Relaxed structures from a DFT study of these cases:
- a 2-atom Mo cluster on α-cristobalite SiO2(101) with 4.9 NH2 per nm²
- a single Mo adatom on α-cristobalite SiO2(101) with 4.9 NH2 per nm²
- a 3-atom Mo cluster on α-cristobalite SiO2(101) with 4.9 NH2 per nm²
- a 4-atom Mo cluster on α-cristobalite SiO2(101) with 4.9 NH2 per nm²
- a 5-atom Mo cluster on α-cristobalite SiO2(101) with 4.9 NH2 per nm²
- a 6-atom Mo cluster on α-cristobalite SiO2(101) with 4.9 NH2 per nm²

They can include metastable forms and reference structures, such as a clean host or a free molecule. Learned potentials proposed many of the starting structures, and made any amorphous part.

A slab (H24Mo2N8O56Si32), relaxed in rev-vdW-DF2 with the first 40 atoms held:
122
Lattice="12.8567 0 0 -2.0524 12.6918 0 0 0 27.6" pbc="T T F"
H 7.08 2.814 2
H 3.353 5.987 2
H -0.375 9.16 2
H 8.755 12.333 2
H 1.73 0.184 2.474
H 10.859 3.357 2.474
H 7.132 6.53 2.474
H 3.405 9.703 2.474
O 5.86 1.102 3.332
O 2.133 4.275 3.332
O 11.262 7.448 3.332
O 7.535 10.621 3.332
Si 6.589 2.542 3.355
Si 2.862 5.715 3.355
Si -0.866 8.888 3.355
Si 8.264 12.061 3.355
Si 2.254 0.294 3.843
O 9.267 0.518 3.774
Si 11.383 3.467 3.843
O 5.539 3.691 3.774
Si 7.656 6.64 3.843
O 1.812 6.864 3.774
Si 3.929 9.813 3.843
O 10.941 10.037 3.774
O 0 2.816 3.898
O 9.129 5.989 3.898
O 5.402 9.162 3.898
O 1.675 12.335 3.898
Si 5.232 0.017 4.345
O 2.383 1.84 4.29
Si 1.505 3.19 4.345
O 11.512 5.013 4.29
Si 10.634 6.363 4.345
O 7.785 8.186 4.29
Si 6.907 9.536 4.345
O 4.058 11.359 4.29
O 7.806 2.578 4.414
O 4.078 5.75 4.414
O 0.351 8.923 4.414
O 9.48 12.096 4.414
Si 9.106 1.717 4.866
O 10.418 2.673 4.892
Si 5.38 4.892 4.863
O 6.689 5.851 4.891
Si 1.647 8.059 4.866
O 2.959 9.019 4.892
Si 10.778 11.231 4.866
O -0.767 12.192 4.893
O 1.555 3.815 5.846
O 10.674 7.012 5.833
O 6.939 10.173 5.843
O 5.251 0.64 5.859
O 8.889 1.135 6.366
O 5.184 4.304 6.363
O 1.416 7.454 6.356
O 10.555 10.613 6.351
Si 0.935 3.584 7.325
O 9.323 5.322 7.336
Si 10.083 6.76 7.32
O 5.543 8.5 7.333
Si 6.345 9.914 7.329
Si 4.669 0.389 7.354
O 0.18 2.143 7.357
O 1.871 11.636 7.373
O -0.11 4.776 7.658
O 9.021 7.935 7.681
O 5.319 11.112 7.72
O 3.627 1.57 7.766
Si 9.481 1.306 7.874
Si 5.794 4.484 7.862
O 3.508 6.919 7.918
Si 2.036 7.602 7.855
Si -1.713 10.771 7.86
O 10.945 0.606 7.981
O 7.258 3.799 7.983
O -0.236 10.099 7.964
O -1.556 12.345 8.25
O 9.654 2.86 8.316
O 5.936 6.043 8.308
O 2.197 9.169 8.272
Si 12.467 1.02 8.387
O 2.124 3.625 8.446
Si 8.779 4.233 8.418
O 11.287 6.805 8.413
Si 5.007 7.38 8.387
O 7.527 9.934 8.443
Si 1.276 10.512 8.39
O 5.849 0.436 8.481
Si 3.453 2.778 8.848
Si -0.279 5.901 8.842
O 8.468 0.558 8.901
O 4.774 3.727 8.879
O 1.055 6.841 8.908
Si 8.842 9.056 8.861
O 10.156 10.018 8.902
Si 5.124 12.256 8.862
N -0.147 1.58 10.004
N 8.985 4.882 9.987
N 5.129 8.015 9.98
N 1.278 11.165 10.001
H 8.801 5.879 10.143
H 4.642 8.899 10.149
H -0.13 2.595 10.163
H 2.218 11.393 10.342
N -0.501 5.13 10.354
N 8.615 8.324 10.39
N 4.833 11.512 10.387
N 3.196 2.155 10.453
H 11.377 4.944 10.591
H 4.921 7.37 10.742
H 7.642 8.239 10.692
H 0.847 10.563 10.722
H 12.172 1.136 10.76
H 8.68 4.333 10.789
H 5.616 10.975 10.764
Mo 1.769 0.193 10.895
H 4.049 1.886 10.951
H 2.681 2.791 11.071
H 4.482 12.117 11.131
H -0.004 5.504 11.16
H 9.213 8.631 11.155
Mo -0.632 12.426 12.75

A slab (H24Mo3N8O56Si32, net moment 2 μB), relaxed in r2SCAN+rVV10 with the first 40 atoms held:
123
Lattice="12.8567 0 0 -2.0524 12.6918 0 0 0 27.6" pbc="T T F"
H 7.08 2.814 2
H 3.353 5.987 2
H -0.375 9.16 2
H 8.755 12.333 2
H 1.73 0.184 2.474
H 10.859 3.357 2.474
H 7.132 6.53 2.474
H 3.405 9.703 2.474
O 5.86 1.102 3.332
O 2.133 4.275 3.332
O 11.262 7.448 3.332
O 7.535 10.621 3.332
Si 6.589 2.542 3.355
Si 2.862 5.715 3.355
Si -0.866 8.888 3.355
Si 8.264 12.061 3.355
Si 2.254 0.294 3.843
O 9.267 0.518 3.774
Si 11.383 3.467 3.843
O 5.539 3.691 3.774
Si 7.656 6.64 3.843
O 1.812 6.864 3.774
Si 3.929 9.813 3.843
O 10.941 10.037 3.774
O 0 2.816 3.898
O 9.129 5.989 3.898
O 5.402 9.162 3.898
O 1.675 12.335 3.898
Si 5.232 0.017 4.345
O 2.383 1.84 4.29
Si 1.505 3.19 4.345
O 11.512 5.013 4.29
Si 10.634 6.363 4.345
O 7.785 8.186 4.29
Si 6.907 9.536 4.345
O 4.058 11.359 4.29
O 7.806 2.578 4.414
O 4.078 5.75 4.414
O 0.351 8.923 4.414
O 9.48 12.096 4.414
Si 5.375 4.893 4.84
Si 1.651 8.068 4.842
Si 10.778 11.237 4.846
Si 9.108 1.718 4.859
O 10.409 2.677 4.865
O 6.68 5.846 4.867
O 2.955 9.022 4.865
O -0.776 12.193 4.866
O 5.248 0.646 5.834
O 1.503 3.826 5.833
O 10.665 7.008 5.826
O 6.947 10.151 5.836
O 5.146 4.295 6.319
O 1.465 7.474 6.328
O 10.57 10.632 6.326
O 8.964 1.144 6.365
Si 4.701 0.368 7.327
Si 1.016 3.54 7.341
O 9.429 5.24 7.297
Si 10.118 6.698 7.309
O 5.654 8.441 7.346
Si 6.381 9.886 7.322
O 1.865 11.647 7.332
O 0.303 2.093 7.396
O 7.312 3.779 7.744
O 5.332 11.048 7.697
O 3.665 1.525 7.77
Si 5.836 4.416 7.773
O -0.049 4.659 7.829
Si 2.077 7.641 7.814
O 9.039 7.813 7.753
Si -1.667 10.744 7.814
Si 9.546 1.268 7.875
O 3.544 6.971 7.89
O -0.189 10.096 7.867
O 11.034 0.651 8.002
O 5.964 5.97 8.219
O 2.236 9.19 8.244
O 2.271 3.63 8.349
Si 8.774 4.176 8.331
Si 5.06 7.304 8.336
Si 1.309 10.515 8.347
O -1.534 12.283 8.285
O 5.93 0.39 8.373
Si 12.568 0.99 8.424
O 9.639 2.809 8.364
O 11.338 6.775 8.365
O 7.6 9.933 8.388
Si 3.546 2.763 8.818
O 4.926 3.59 8.815
Si -0.221 5.923 8.821
O 1.051 6.903 8.811
Si 8.87 9.026 8.815
O 10.207 9.944 8.819
Si 5.171 12.212 8.824
O 8.556 0.443 8.855
N 8.781 4.862 9.89
N -0.022 1.559 10.004
H 8.261 5.724 10.009
N 5.115 7.778 10.005
N 1.439 11.082 9.953
H 0.106 2.534 10.243
H 4.748 8.712 10.192
H 0.868 11.879 10.204
N 3.249 2.241 10.443
H 6.073 7.758 10.364
N 8.515 8.358 10.35
N 4.926 11.537 10.364
H 11.901 4.501 10.518
N -0.421 5.364 10.454
H 2.327 1.816 10.552
H 3.964 11.398 10.646
H 8.588 4.253 10.673
H 1.365 10.379 10.679
H 12.538 1.038 10.815
H 3.951 1.604 10.811
H 9.225 7.765 10.762
H -0.933 6.04 11.023
H 8.195 9.007 11.057
H 5.492 11.842 11.139
Mo 3.77 6.187 11.311
Mo 1.605 5.47 11.821
Mo 3.149 4.066 12.026

A slab (H24Mo3N8O56Si32), relaxed in r2SCAN+rVV10 with the first 40 atoms held:
123
Lattice="12.8567 0 0 -2.0524 12.6918 0 0 0 27.6" pbc="T T F"
H 7.08 2.814 2
H 3.353 5.987 2
H -0.375 9.16 2
H 8.755 12.333 2
H 1.73 0.184 2.474
H 10.859 3.357 2.474
H 7.132 6.53 2.474
H 3.405 9.703 2.474
O 5.86 1.102 3.332
O 2.133 4.275 3.332
O 11.262 7.448 3.332
O 7.535 10.621 3.332
Si 6.589 2.542 3.355
Si 2.862 5.715 3.355
Si -0.866 8.888 3.355
Si 8.264 12.061 3.355
Si 2.254 0.294 3.843
O 9.267 0.518 3.774
Si 11.383 3.467 3.843
O 5.539 3.691 3.774
Si 7.656 6.64 3.843
O 1.812 6.864 3.774
Si 3.929 9.813 3.843
O 10.941 10.037 3.774
O 0 2.816 3.898
O 9.129 5.989 3.898
O 5.402 9.162 3.898
O 1.675 12.335 3.898
Si 5.232 0.017 4.345
O 2.383 1.84 4.29
Si 1.505 3.19 4.345
O 11.512 5.013 4.29
Si 10.634 6.363 4.345
O 7.785 8.186 4.29
Si 6.907 9.536 4.345
O 4.058 11.359 4.29
O 7.806 2.578 4.414
O 4.078 5.75 4.414
O 0.351 8.923 4.414
O 9.48 12.096 4.414
Si 9.105 1.721 4.849
Si 5.374 4.89 4.848
Si 1.643 8.066 4.843
Si 10.784 11.24 4.846
O 10.407 2.675 4.864
O 6.676 5.849 4.867
O 2.955 9.012 4.868
O -0.773 12.196 4.863
O 5.273 0.681 5.807
O 1.564 3.833 5.82
O 10.695 6.981 5.833
O 6.883 10.124 5.865
O 8.928 1.143 6.347
O 5.174 4.296 6.338
O 1.382 7.495 6.328
O 10.622 10.657 6.34
Si 4.737 0.404 7.295
O 0.241 2.151 7.322
Si 1.007 3.569 7.306
O 9.328 5.317 7.331
Si 10.14 6.711 7.317
O 2.025 11.623 7.331
Si 6.425 9.892 7.401
O 5.643 8.479 7.504
O 3.651 1.525 7.693
O -0.026 4.746 7.686
O 3.512 6.928 7.73
O 9.132 7.904 7.713
Si 9.574 1.32 7.822
Si 5.79 4.407 7.827
Si 2.042 7.604 7.793
Si -1.582 10.843 7.811
O 11.032 0.643 7.893
O 7.277 3.791 7.878
O -0.104 10.198 7.882
O 5.411 11.061 7.889
O 9.71 2.876 8.245
O -1.48 12.391 8.244
O 5.994 0.514 8.304
O 5.892 5.963 8.292
Si 4.964 7.284 8.341
O 2.228 9.137 8.281
Si 12.539 1.047 8.366
O 2.226 3.595 8.366
Si 8.777 4.193 8.357
O 11.338 6.729 8.4
O 7.712 9.924 8.383
Si 1.41 10.539 8.365
Si 3.493 2.688 8.821
Si -0.209 5.877 8.834
Si 9.033 9.088 8.812
O 10.318 10.052 8.841
Si 5.208 12.358 8.835
O 8.577 0.593 8.87
O 4.833 3.606 8.853
O 1.114 6.82 8.858
N -0.153 1.665 9.942
N 1.623 11.161 9.935
N 8.88 4.765 9.967
N 4.838 7.725 10.015
H -0.366 2.645 10.098
H 1.408 12.139 10.104
H 4.239 8.52 10.229
H 8.161 5.405 10.291
N 3.253 1.99 10.351
N -0.45 5.199 10.37
H 9.38 7.374 10.38
N 8.94 8.293 10.359
N 4.902 11.93 10.498
H 2.284 1.813 10.596
H 4.576 6.972 10.649
H 4.034 11.402 10.605
H 12.347 1.104 10.706
H 8.998 4.05 10.675
H 11.46 5.172 10.724
H 1.336 10.605 10.729
Mo 6.762 8.469 10.987
H 6.839 0.073 11.074
H 3.759 2.36 11.141
H 0.216 5.358 11.109
H 9.282 8.849 11.143
Mo 6.598 10.73 11.486
Mo 6.369 9.159 12.996

A slab (H24Mo3N8O56Si32), relaxed in r2SCAN+rVV10 with the first 40 atoms held:
123
Lattice="12.8567 0 0 -2.0524 12.6918 0 0 0 27.6" pbc="T T F"
H 7.08 2.814 2
H 3.353 5.987 2
H -0.375 9.16 2
H 8.755 12.333 2
H 1.73 0.184 2.474
H 10.859 3.357 2.474
H 7.132 6.53 2.474
H 3.405 9.703 2.474
O 5.86 1.102 3.332
O 2.133 4.275 3.332
O 11.262 7.448 3.332
O 7.535 10.621 3.332
Si 6.589 2.542 3.355
Si 2.862 5.715 3.355
Si -0.866 8.888 3.355
Si 8.264 12.061 3.355
Si 2.254 0.294 3.843
O 9.267 0.518 3.774
Si 11.383 3.467 3.843
O 5.539 3.691 3.774
Si 7.656 6.64 3.843
O 1.812 6.864 3.774
Si 3.929 9.813 3.843
O 10.941 10.037 3.774
O 0 2.816 3.898
O 9.129 5.989 3.898
O 5.402 9.162 3.898
O 1.675 12.335 3.898
Si 5.232 0.017 4.345
O 2.383 1.84 4.29
Si 1.505 3.19 4.345
O 11.512 5.013 4.29
Si 10.634 6.363 4.345
O 7.785 8.186 4.29
Si 6.907 9.536 4.345
O 4.058 11.359 4.29
O 7.806 2.578 4.414
O 4.078 5.75 4.414
O 0.351 8.923 4.414
O 9.48 12.096 4.414
Si 5.374 4.894 4.844
Si 10.777 11.239 4.843
Si 9.105 1.719 4.855
O 10.408 2.675 4.866
O 6.682 5.844 4.867
Si 1.651 8.066 4.851
O 2.954 9.021 4.865
O -0.774 12.191 4.865
O 5.251 0.637 5.837
O 1.53 3.822 5.835
O 10.669 7 5.824
O 6.959 10.149 5.838
O 5.138 4.318 6.33
O 1.472 7.485 6.348
O 10.549 10.648 6.324
O 8.925 1.152 6.359
Si 4.69 0.366 7.325
O 0.259 2.085 7.316
Si 0.96 3.538 7.316
O 9.298 5.281 7.264
Si 10.051 6.708 7.276
O 5.583 8.497 7.341
Si 6.372 9.909 7.32
O 1.871 11.638 7.349
O 3.66 1.541 7.738
O -0.111 4.688 7.712
O 9.017 7.881 7.671
O 5.364 11.115 7.674
Si 5.739 4.473 7.82
O -0.217 10.13 7.845
Si -1.68 10.801 7.805
Si 9.494 1.309 7.869
O 7.208 3.805 7.877
Si 2.05 7.637 7.853
O 10.969 0.668 8.002
O 3.521 6.988 7.983
O -1.544 12.35 8.241
O 9.607 2.866 8.306
Si 8.707 4.208 8.335
O 5.899 6.017 8.276
O 2.156 9.181 8.314
O 5.898 0.403 8.395
Si 12.5 1.027 8.383
O 2.16 3.606 8.401
O 11.256 6.74 8.363
Si 5.043 7.393 8.398
O 7.571 9.91 8.414
Si 1.267 10.534 8.373
Si 3.458 2.728 8.818
O 4.753 3.704 8.84
Si -0.268 5.896 8.778
O 1.036 6.833 8.829
Si 8.898 9.059 8.78
O 10.184 10.025 8.817
Si 5.156 12.242 8.828
O 8.508 0.521 8.878
N -0.273 1.723 9.939
N 8.794 4.903 9.905
N 5.291 8.014 9.96
N 1.342 11.154 9.963
H 5.126 9.002 10.127
H 0.817 12.008 10.115
H 7.989 5.45 10.192
H 0.666 1.807 10.316
N 3.141 2.034 10.349
N 8.815 8.297 10.335
N 4.913 11.522 10.347
H 11.971 4.313 10.4
N -0.658 5.304 10.356
H 7.887 7.931 10.544
H 11.978 1.333 10.649
H 3.953 11.399 10.644
H 3.839 1.377 10.678
H 9.026 4.291 10.683
H 1.087 10.494 10.692
H 5.006 7.473 10.763
Mo 10.479 6.758 10.989
H 2.944 2.682 11.101
H -0.017 5.534 11.109
H 9.092 8.896 11.116
H 5.51 11.763 11.122
Mo 11.246 7.65 12.903
Mo 9.852 6.106 13.163

A slab (H24Mo3N8O56Si32), relaxed in r2SCAN+rVV10 with the first 40 atoms held:
123
Lattice="12.8567 0 0 -2.0524 12.6918 0 0 0 27.6" pbc="T T F"
H 7.08 2.814 2
H 3.353 5.987 2
H -0.375 9.16 2
H 8.755 12.333 2
H 1.73 0.184 2.474
H 10.859 3.357 2.474
H 7.132 6.53 2.474
H 3.405 9.703 2.474
O 5.86 1.102 3.332
O 2.133 4.275 3.332
O 11.262 7.448 3.332
O 7.535 10.621 3.332
Si 6.589 2.542 3.355
Si 2.862 5.715 3.355
Si -0.866 8.888 3.355
Si 8.264 12.061 3.355
Si 2.254 0.294 3.843
O 9.267 0.518 3.774
Si 11.383 3.467 3.843
O 5.539 3.691 3.774
Si 7.656 6.64 3.843
O 1.812 6.864 3.774
Si 3.929 9.813 3.843
O 10.941 10.037 3.774
O 0 2.816 3.898
O 9.129 5.989 3.898
O 5.402 9.162 3.898
O 1.675 12.335 3.898
Si 5.232 0.017 4.345
O 2.383 1.84 4.29
Si 1.505 3.19 4.345
O 11.512 5.013 4.29
Si 10.634 6.363 4.345
O 7.785 8.186 4.29
Si 6.907 9.536 4.345
O 4.058 11.359 4.29
O 7.806 2.578 4.414
O 4.078 5.75 4.414
O 0.351 8.923 4.414
O 9.48 12.096 4.414
Si 9.101 1.719 4.85
Si 5.375 4.889 4.843
Si 1.652 8.067 4.848
Si 10.781 11.241 4.847
O 10.406 2.673 4.866
O 6.679 5.846 4.867
O 2.956 9.019 4.865
O -0.774 12.195 4.864
O 5.261 0.658 5.823
O 1.528 3.819 5.833
O 10.674 6.974 5.845
O 6.942 10.146 5.839
O 8.878 1.15 6.343
O 5.152 4.275 6.314
O 1.468 7.492 6.345
O 10.588 10.667 6.341
Si 4.662 0.422 7.301
O 0.112 2.176 7.311
Si 0.927 3.572 7.307
O 9.287 5.324 7.338
Si 10.063 6.743 7.317
Si 6.325 9.954 7.313
O 1.841 11.69 7.316
O 5.53 8.543 7.378
O 5.319 11.168 7.629
O 3.621 1.601 7.658
O -0.076 4.782 7.687
O 9.048 7.946 7.671
Si 9.462 1.308 7.843
Si 5.719 4.452 7.814
Si -1.696 10.853 7.843
O 10.927 0.643 7.925
O 7.19 3.793 7.923
Si 2 7.684 7.861
O 3.463 7.01 8.039
O -0.231 10.198 7.982
O 5.889 6.04 8.13
O 9.597 2.871 8.267
Si 8.688 4.208 8.342
O 2.141 9.233 8.282
O -1.586 12.408 8.275
O 5.862 0.449 8.382
Si 12.434 1.066 8.364
O 2.101 3.571 8.412
Si 5 7.378 8.356
O 7.514 9.953 8.415
Si 1.291 10.612 8.39
O 11.218 6.753 8.455
Si 3.432 2.73 8.818
O 4.713 3.717 8.82
Si -0.293 5.916 8.821
O 0.967 6.933 8.845
Si 8.845 9.111 8.784
O 10.137 10.083 8.83
Si 5.115 12.277 8.807
O 8.471 0.55 8.87
N -0.27 1.704 9.939
N 8.668 4.898 9.939
N 1.514 11.263 9.944
N 5.318 7.843 10.001
H 12.132 2.594 10.111
H 1.383 12.261 10.09
H 9.587 5.214 10.243
H 5.455 8.838 10.168
N -0.558 5.169 10.334
N 8.579 8.379 10.314
N 4.918 11.504 10.308
N 3.259 2.02 10.352
H 3.956 11.301 10.558
H 12.397 1.079 10.71
H 2.309 1.925 10.688
H 8.326 4.252 10.658
H 0.231 4.651 10.703
Mo 7.009 6.371 10.733
H 4.663 7.488 10.695
H 9.399 7.995 10.775
H 1.198 10.746 10.75
H 8.107 8.951 11.011
H 3.869 2.366 11.082
H -0.922 5.752 11.078
H 5.417 11.874 11.104
Mo 6.153 5.27 12.492
Mo 7.516 6.771 13.006

A slab (H24Mo3N8O56Si32, net moment 2 μB), relaxed in r2SCAN+rVV10 with the first 40 atoms held:
123
Lattice="12.8567 0 0 -2.0524 12.6918 0 0 0 27.6" pbc="T T F"
H 7.08 2.814 2
H 3.353 5.987 2
H -0.375 9.16 2
H 8.755 12.333 2
H 1.73 0.184 2.474
H 10.859 3.357 2.474
H 7.132 6.53 2.474
H 3.405 9.703 2.474
O 5.86 1.102 3.332
O 2.133 4.275 3.332
O 11.262 7.448 3.332
O 7.535 10.621 3.332
Si 6.589 2.542 3.355
Si 2.862 5.715 3.355
Si -0.866 8.888 3.355
Si 8.264 12.061 3.355
Si 2.254 0.294 3.843
O 9.267 0.518 3.774
Si 11.383 3.467 3.843
O 5.539 3.691 3.774
Si 7.656 6.64 3.843
O 1.812 6.864 3.774
Si 3.929 9.813 3.843
O 10.941 10.037 3.774
O 0 2.816 3.898
O 9.129 5.989 3.898
O 5.402 9.162 3.898
O 1.675 12.335 3.898
Si 5.232 0.017 4.345
O 2.383 1.84 4.29
Si 1.505 3.19 4.345
O 11.512 5.013 4.29
Si 10.634 6.363 4.345
O 7.785 8.186 4.29
Si 6.907 9.536 4.345
O 4.058 11.359 4.29
O 7.806 2.578 4.414
O 4.078 5.75 4.414
O 0.351 8.923 4.414
O 9.48 12.096 4.414
Si 5.377 4.892 4.837
Si 1.65 8.067 4.845
Si 10.777 11.239 4.849
Si 9.103 1.719 4.853
O 10.409 2.672 4.865
O 6.68 5.846 4.865
O 2.953 9.021 4.865
O -0.773 12.191 4.866
O 5.251 0.635 5.837
O 1.537 3.808 5.84
O 10.68 6.981 5.838
O 6.952 10.162 5.835
O 5.174 4.272 6.311
O 1.446 7.486 6.334
O 10.558 10.669 6.34
O 8.894 1.158 6.352
Si 4.69 0.363 7.321
O 0.185 2.111 7.314
Si 0.938 3.538 7.311
O 9.314 5.275 7.286
Si 10.069 6.708 7.304
O 5.532 8.5 7.269
Si 6.346 9.9 7.308
O 1.836 11.651 7.341
O 3.663 1.551 7.723
O -0.084 4.715 7.712
O 9.021 7.875 7.673
O 5.339 11.099 7.691
Si 5.786 4.498 7.786
Si 2.003 7.635 7.842
Si -1.722 10.801 7.844
O 10.959 0.633 7.92
Si 9.487 1.286 7.853
O 7.237 3.819 7.913
O -0.247 10.145 7.916
O 3.473 6.976 7.967
O 5.923 6.072 8.104
O 9.612 2.838 8.318
Si 4.997 7.379 8.304
O 2.142 9.184 8.298
O -1.585 12.345 8.32
O 5.891 0.394 8.392
Si 12.466 1.029 8.379
O 2.126 3.559 8.415
Si 8.743 4.198 8.354
O 11.237 6.708 8.425
O 7.513 9.828 8.427
Si 1.26 10.541 8.372
Si 3.459 2.742 8.789
O 4.745 3.749 8.789
Si -0.29 5.877 8.828
O 0.991 6.867 8.825
Si 8.862 9.009 8.834
O 10.134 10.017 8.837
Si 5.151 12.237 8.842
O 8.512 0.499 8.866
N -0.223 1.698 9.938
N 5.106 7.975 9.943
N 8.847 4.862 9.965
H 9.02 5.87 9.996
N 1.412 11.153 9.961
H 12.308 2.649 10.078
H 5.786 8.726 10.071
H 4.21 8.36 10.238
H 0.919 12.014 10.157
N 3.379 2.273 10.44
N -0.525 5.179 10.372
N 8.793 8.289 10.362
N 4.941 11.548 10.377
H 9.612 4.423 10.477
H 12.36 1.13 10.728
H 8.006 7.74 10.719
H 1.248 10.502 10.717
H 3.983 11.378 10.655
H 4.01 1.546 10.761
H 2.453 2.15 10.832
H 0.332 4.936 10.858
H 11.763 5.725 11.007
H 9.276 8.724 11.133
H 5.462 11.944 11.145
Mo 4.966 4.229 11.16
Mo 7.042 4.829 11.589
Mo 5.442 6.338 11.646

A slab (H24Mo3N8O56Si32, net moment 2 μB), relaxed in r2SCAN+rVV10 with the first 40 atoms held:
123
Lattice="12.8567 0 0 -2.0524 12.6918 0 0 0 27.6" pbc="T T F"
H 7.08 2.814 2
H 3.353 5.987 2
H -0.375 9.16 2
H 8.755 12.333 2
H 1.73 0.184 2.474
H 10.859 3.357 2.474
H 7.132 6.53 2.474
H 3.405 9.703 2.474
O 5.86 1.102 3.332
O 2.133 4.275 3.332
O 11.262 7.448 3.332
O 7.535 10.621 3.332
Si 6.589 2.542 3.355
Si 2.862 5.715 3.355
Si -0.866 8.888 3.355
Si 8.264 12.061 3.355
Si 2.254 0.294 3.843
O 9.267 0.518 3.774
Si 11.383 3.467 3.843
O 5.539 3.691 3.774
Si 7.656 6.64 3.843
O 1.812 6.864 3.774
Si 3.929 9.813 3.843
O 10.941 10.037 3.774
O 0 2.816 3.898
O 9.129 5.989 3.898
O 5.402 9.162 3.898
O 1.675 12.335 3.898
Si 5.232 0.017 4.345
O 2.383 1.84 4.29
Si 1.505 3.19 4.345
O 11.512 5.013 4.29
Si 10.634 6.363 4.345
O 7.785 8.186 4.29
Si 6.907 9.536 4.345
O 4.058 11.359 4.29
O 7.806 2.578 4.414
O 4.078 5.75 4.414
O 0.351 8.923 4.414
O 9.48 12.096 4.414
Si 5.376 4.893 4.844
Si 10.772 11.24 4.839
Si 9.107 1.72 4.851
O 10.409 2.677 4.865
O 6.681 5.844 4.864
Si 1.651 8.063 4.853
O 2.95 9.025 4.866
O -0.772 12.185 4.868
O 1.544 3.85 5.81
O 10.669 6.99 5.834
O 6.992 10.176 5.821
O 5.203 0.612 5.86
O 8.939 1.136 6.345
O 5.167 4.302 6.331
O 10.506 10.662 6.319
O 1.492 7.472 6.353
O 5.703 8.419 7.249
O 0.337 2.1 7.33
Si 1.012 3.565 7.298
O 9.403 5.255 7.339
Si 10.139 6.689 7.326
Si 6.42 9.864 7.292
Si 4.746 0.366 7.394
O 1.893 11.653 7.481
O -0.069 4.69 7.703
O -0.232 10.096 7.738
O 5.359 11.012 7.677
Si 9.578 1.269 7.828
O 7.292 3.783 7.818
Si 5.84 4.477 7.792
O 9.088 7.832 7.766
Si -1.699 10.777 7.786
O 11.07 0.656 7.879
O 3.739 1.536 7.893
Si 2.075 7.605 7.857
O 3.572 7.019 7.985
O 6.002 6.03 8.198
O 9.662 2.807 8.312
O 2.266 3.675 8.308
Si 5.11 7.378 8.342
O 2.136 9.156 8.323
Si 1.214 10.479 8.348
O -1.505 12.307 8.278
O 6.042 0.376 8.36
Si 12.58 1.014 8.364
Si 8.779 4.161 8.361
O 11.362 6.747 8.379
O 7.611 9.912 8.389
O 8.64 0.422 8.832
Si 3.54 2.833 8.837
Si -0.218 5.853 8.83
Si 8.9 9.036 8.828
O 10.212 9.993 8.832
Si 5.275 12.18 8.802
O 4.854 3.764 8.858
O 1.116 6.776 8.861
N -0.069 1.635 9.932
N 8.853 4.784 9.949
N 5.236 8.07 9.899
N 1.082 10.965 10.009
H -0.267 2.615 10.105
H 8.347 5.649 10.102
H 0.494 11.775 10.191
H 6.146 7.975 10.34
H 5.347 10.336 10.259
N 5.146 11.338 10.313
N -0.458 5.166 10.366
N 8.577 8.37 10.37
N 3.269 2.42 10.504
H 11.436 4.994 10.634
H 4.506 7.88 10.572
H 12.52 1.08 10.732
H 2.457 1.822 10.656
H 8.591 4.129 10.68
H 9.287 7.743 10.73
H 0.788 10.235 10.656
Mo 3.008 11.707 11.012
H 3.109 3.249 11.076
H 8.345 9.03 11.102
H 5.61 11.769 11.109
H 0.078 5.502 11.15
Mo 5.05 1.314 11.442
Mo 2.647 12.481 12.984
